Relaxed structures: P63/mmc BN(0001) on Fd-3m Ag2MoO4(110)

11 cells of BN(0001) on 1 of Ag2MoO4(110), with [5-4-10] along [1-10]; the film is strained by +3.9% and −2.6% in the plane and +0.8% along its normal. The learned potential PET-MAD placed the film on the substrate, for up to three pairs of terminations. DFT then relaxed up to 6 Å on each side of the interface, with the rest of the substrate held and the rest of the film rigid, and the same atoms of each slab alone.

The interface (24 Ag, 66 B, 12 Mo, 66 N and 48 O atoms), relaxed in r2SCAN+rVV10:
216
Lattice="6.5335 0 0 0 9.2398 0 0 0 51.84" pbc="T T F"
O 3.537 0.597 6.662
O 6.444 1.494 6.697
Ag 0.499 8.697 6.989
O 2.169 7.411 7.374
Mo 3.467 8.62 7.842
O 5.073 7.754 7.886
Ag 1.746 5.443 8.099
Mo 6.421 2.376 8.2
O 4.995 3.45 8.232
Ag 4.962 5.599 8.178
O 1.385 3.336 8.335
O 3.138 0.175 9.387
O 6.346 1.226 9.579
Ag 3.24 3.157 9.791
Ag 0.044 8.08 9.85
O 0.1 5.686 10.016
O 3.298 6.015 9.982
Ag 1.703 1.15 11.269
Ag 4.725 1.185 11.342
O 5.084 3.622 11.346
O 1.455 3.544 11.422
Mo 0.025 4.615 11.421
Mo 3.267 6.988 11.446
O 1.788 7.989 11.486
O 4.724 8.011 11.495
O 0 5.648 12.858
O 3.267 5.902 12.858
Ag 3.267 3.465 13.038
Ag 0 8.085 13.038
O 3.267 1.028 13.217
O 0 1.282 13.217
Mo 3.267 0 14.671
Mo 0 2.31 14.671
O 1.454 3.338 14.671
O 5.079 3.338 14.671
Ag 1.633 5.775 14.671
Ag 4.9 5.775 14.671
O 1.813 8.212 14.671
O 4.721 8.212 14.671
O 3.267 1.028 16.125
O 0 1.282 16.125
Ag 3.267 3.465 16.305
Ag 0 8.085 16.305
O 0 5.648 16.484
O 3.267 5.902 16.484
Ag 1.633 1.155 17.938
Ag 4.9 1.155 17.938
O 1.454 3.592 17.938
O 5.079 3.592 17.938
Mo 0 4.62 17.938
Mo 3.267 6.93 17.938
O 1.813 7.958 17.938
O 4.721 7.958 17.938
O 0 5.648 19.392
O 3.267 5.902 19.392
Ag 3.267 3.465 19.571
Ag 0 8.085 19.571
O 3.267 1.028 19.75
O 0 1.282 19.75
Mo 3.268 0.02 21.212
Mo 0.001 2.335 21.181
O 1.459 3.354 21.162
O 5.075 3.354 21.164
Ag 1.558 5.807 21.248
O 1.815 8.233 21.241
Ag 4.964 5.798 21.25
O 4.726 8.233 21.252
O 3.265 1.09 22.625
O 0 1.332 22.635
Ag 3.28 3.518 22.802
Ag 6.498 7.864 22.863
O 3.26 5.932 22.998
O 0.01 5.168 23.113
Mo 3.223 7.004 24.434
O 1.756 8.034 24.418
Ag 1.603 0.967 24.48
Ag 4.929 0.953 24.485
O 4.689 8.032 24.476
Mo 0.034 4.188 24.587
O 5.075 3.143 24.693
O 1.546 3.167 24.672
O 3.191 5.963 25.819
O 0.034 5.274 25.896
Ag 3.317 3.648 26.064
N 0.375 0.381 28.445
N 2.75 1.219 28.449
B 1.776 0.098 28.451
B 4.154 0.941 28.469
B 6.53 1.782 28.466
N 5.127 2.061 28.483
B 2.361 2.618 28.461
N 0.965 2.904 28.472
B 4.762 3.469 28.514
N 3.345 3.745 28.46
B 0.588 4.314 28.526
B 2.962 5.168 28.536
B 1.18 6.825 28.508
N 6.314 7.103 28.52
B 3.559 7.663 28.509
N 2.157 7.94 28.478
B 5.934 8.5 28.476
N 4.532 8.782 28.477
N 5.719 4.581 28.581
N 1.562 5.424 28.56
B 5.342 5.989 28.551
N 3.941 6.265 28.586
N 1.847 0.144 31.777
B 0.444 0.42 31.778
N 4.223 0.984 31.777
B 2.82 1.26 31.776
N 0.065 1.824 31.778
B 5.196 2.1 31.779
N 2.442 2.664 31.774
B 1.038 2.941 31.781
N 4.817 3.504 31.782
B 3.415 3.781 31.784
N 0.66 4.344 31.788
B 5.791 4.621 31.786
N 3.035 5.184 31.787
B 1.633 5.461 31.786
N 5.411 6.024 31.791
B 4.009 6.301 31.786
N 1.254 6.864 31.787
B 6.385 7.14 31.785
N 3.629 7.704 31.785
B 2.227 7.98 31.782
N 6.005 8.544 31.782
B 4.602 8.82 31.781
B 1.742 0.132 35.058
N 0.34 0.408 35.058
B 4.118 0.972 35.058
N 2.716 1.248 35.058
B 6.494 1.812 35.058
N 5.091 2.088 35.058
B 2.336 2.652 35.058
N 0.934 2.928 35.058
B 4.712 3.492 35.058
N 3.31 3.768 35.058
B 0.554 4.332 35.058
N 5.685 4.608 35.058
B 2.93 5.172 35.058
N 1.528 5.448 35.058
B 5.306 6.012 35.058
N 3.903 6.288 35.058
B 1.148 6.852 35.058
N 6.279 7.128 35.058
B 3.524 7.692 35.058
N 2.122 7.968 35.058
B 5.9 8.532 35.058
N 4.497 8.808 35.058
N 1.746 0.132 38.319
B 0.343 0.408 38.319
N 4.122 0.972 38.319
B 2.719 1.248 38.319
N 6.497 1.812 38.319
B 5.095 2.088 38.319
N 2.34 2.652 38.319
B 0.937 2.928 38.319
N 4.715 3.492 38.319
B 3.313 3.768 38.319
N 0.558 4.332 38.319
B 5.689 4.608 38.319
N 2.934 5.172 38.319
B 1.531 5.448 38.319
N 5.309 6.012 38.319
B 3.907 6.288 38.319
N 1.152 6.852 38.319
B 6.283 7.128 38.319
N 3.528 7.692 38.319
B 2.125 7.968 38.319
N 5.903 8.532 38.319
B 4.501 8.808 38.319
B 1.724 0.135 41.693
N 0.321 0.411 41.692
B 4.099 0.975 41.693
N 2.697 1.251 41.692
B 6.475 1.815 41.693
N 5.072 2.091 41.692
B 2.317 2.655 41.693
N 0.915 2.931 41.692
B 4.693 3.495 41.693
N 3.291 3.771 41.692
B 0.536 4.335 41.693
N 5.666 4.611 41.692
B 2.911 5.175 41.693
N 1.509 5.451 41.692
B 5.287 6.015 41.693
N 3.884 6.291 41.692
B 1.13 6.855 41.693
N 6.26 7.131 41.692
B 3.505 7.695 41.693
N 2.103 7.971 41.692
B 5.881 8.535 41.693
N 4.479 8.811 41.692
N 1.776 0.147 45.056
B 0.375 0.423 45.056
N 4.152 0.987 45.056
B 2.75 1.263 45.056
N 6.528 1.826 45.056
B 5.126 2.103 45.056
N 2.37 2.667 45.056
B 0.969 2.943 45.056
N 4.746 3.506 45.056
B 3.344 3.783 45.056
N 0.589 4.346 45.056
B 5.72 4.623 45.056
N 2.964 5.186 45.056
B 1.562 5.463 45.056
N 5.34 6.026 45.056
B 3.938 6.303 45.056
N 1.182 6.866 45.056
B 6.314 7.143 45.056
N 3.558 7.706 45.056
B 2.156 7.983 45.056
N 5.934 8.546 45.056
B 4.532 8.823 45.056

The strained slab of P63/mmc BN(0001) alone (66 B and 66 N atoms), relaxed in r2SCAN+rVV10:
132
Lattice="6.5335 0 0 0 9.2398 0 0 0 30.24" pbc="T T F"
B 1.792 0.137 6.76
N 0.39 0.414 6.759
B 4.168 0.977 6.76
N 2.766 1.254 6.759
B 0.011 1.817 6.76
N 5.141 2.094 6.759
B 2.386 2.657 6.76
N 0.984 2.934 6.759
B 4.762 3.497 6.76
N 3.36 3.774 6.759
B 0.605 4.337 6.76
N 5.735 4.614 6.759
B 2.98 5.177 6.76
N 1.578 5.454 6.759
B 5.356 6.017 6.76
N 3.954 6.294 6.759
B 1.198 6.857 6.76
N 6.329 7.134 6.759
B 3.574 7.697 6.76
N 2.172 7.974 6.759
B 5.95 8.537 6.76
N 4.548 8.814 6.759
N 1.835 0.164 10.106
B 0.432 0.44 10.106
N 4.211 1.004 10.106
B 2.808 1.28 10.106
N 0.053 1.843 10.106
B 5.184 2.12 10.106
N 2.429 2.683 10.106
B 1.026 2.96 10.106
N 4.805 3.523 10.106
B 3.402 3.8 10.106
N 0.647 4.363 10.106
B 5.778 4.64 10.106
N 3.023 5.203 10.106
B 1.62 5.48 10.106
N 5.399 6.043 10.106
B 3.996 6.32 10.106
N 1.241 6.883 10.106
B 6.372 7.16 10.106
N 3.617 7.723 10.106
B 2.214 8 10.106
N 5.993 8.563 10.106
B 4.59 8.84 10.106
B 1.808 0.156 13.483
N 0.405 0.432 13.483
B 4.184 0.996 13.483
N 2.781 1.272 13.483
B 0.026 1.836 13.483
N 5.157 2.112 13.483
B 2.402 2.676 13.483
N 0.999 2.952 13.483
B 4.777 3.516 13.483
N 3.375 3.792 13.483
B 0.62 4.356 13.483
N 5.751 4.632 13.483
B 2.996 5.196 13.483
N 1.593 5.472 13.483
B 5.371 6.036 13.483
N 3.969 6.312 13.483
B 1.214 6.876 13.483
N 6.345 7.152 13.483
B 3.59 7.716 13.483
N 2.187 7.992 13.483
B 5.965 8.556 13.483
N 4.563 8.832 13.483
N 1.811 0.157 16.744
B 0.409 0.433 16.744
N 4.187 0.997 16.744
B 2.785 1.273 16.744
N 0.029 1.837 16.744
B 5.161 2.113 16.744
N 2.405 2.676 16.744
B 1.003 2.953 16.744
N 4.781 3.516 16.744
B 3.379 3.793 16.744
N 0.623 4.356 16.744
B 5.754 4.633 16.744
N 2.999 5.196 16.744
B 1.597 5.473 16.744
N 5.375 6.036 16.744
B 3.973 6.313 16.744
N 1.217 6.876 16.744
B 6.348 7.152 16.744
N 3.593 7.716 16.744
B 2.191 7.992 16.744
N 5.969 8.556 16.744
B 4.567 8.832 16.744
B 1.789 0.159 20.118
N 0.386 0.435 20.117
B 4.165 0.999 20.118
N 2.762 1.275 20.117
B 0.007 1.839 20.118
N 5.138 2.115 20.117
B 2.383 2.679 20.118
N 0.98 2.955 20.117
B 4.759 3.519 20.118
N 3.356 3.795 20.117
B 0.601 4.359 20.118
N 5.732 4.635 20.117
B 2.977 5.199 20.118
N 1.574 5.475 20.117
B 5.353 6.039 20.118
N 3.95 6.315 20.117
B 1.195 6.879 20.118
N 6.326 7.155 20.117
B 3.571 7.719 20.118
N 2.168 7.995 20.117
B 5.947 8.559 20.118
N 4.544 8.835 20.117
N 1.842 0.171 23.481
B 0.44 0.448 23.481
N 4.218 1.011 23.481
B 2.816 1.288 23.481
N 0.06 1.851 23.481
B 5.192 2.128 23.481
N 2.436 2.691 23.481
B 1.034 2.967 23.481
N 4.812 3.531 23.481
B 3.41 3.808 23.481
N 0.654 4.371 23.481
B 5.786 4.647 23.481
N 3.03 5.211 23.481
B 1.628 5.487 23.481
N 5.406 6.051 23.481
B 4.004 6.327 23.481
N 1.248 6.891 23.481
B 6.38 7.167 23.481
N 3.624 7.731 23.481
B 2.222 8.007 23.481
N 6 8.571 23.481
B 4.598 8.847 23.481
